Relaxed crystal structures

EuMn4Al8 (I4/mmm), relaxed in r2SCAN:
{"group": "I4/mmm", "cell": {"a": 8.911, "c": 5.227}, "sites": [["Eu", "2a", 0, 0, 0], ["Mn", "8f", 0.25, 0.25, 0.25], ["Al", "8i", 0.3437, 0, 0], ["Al", "8j", 0.272, 0.5, 0]]}

YMn8Al4 (I-4m2), relaxed in r2SCAN:
{"group": "I-4m2", "cell": {"a": 8.91, "c": 5.181}, "sites": [["Y", "2a", 0, 0, 0], ["Mn", "8h", 0.2445, 0.7445, 0.25], ["Mn", "8i", 0.2284, 0, 0.5244], ["Al", "8i", 0.3466, 0, 0.0409]]}

Mn5Al8 (I4/mmm), relaxed in r2SCAN:
{"group": "I4/mmm", "cell": {"a": 8.63, "c": 5.184}, "sites": [["Mn", "2a", 0, 0, 0], ["Mn", "8f", 0.25, 0.25, 0.25], ["Al", "8i", 0.3274, 0, 0], ["Al", "8j", 0.2744, 0.5, 0]]}
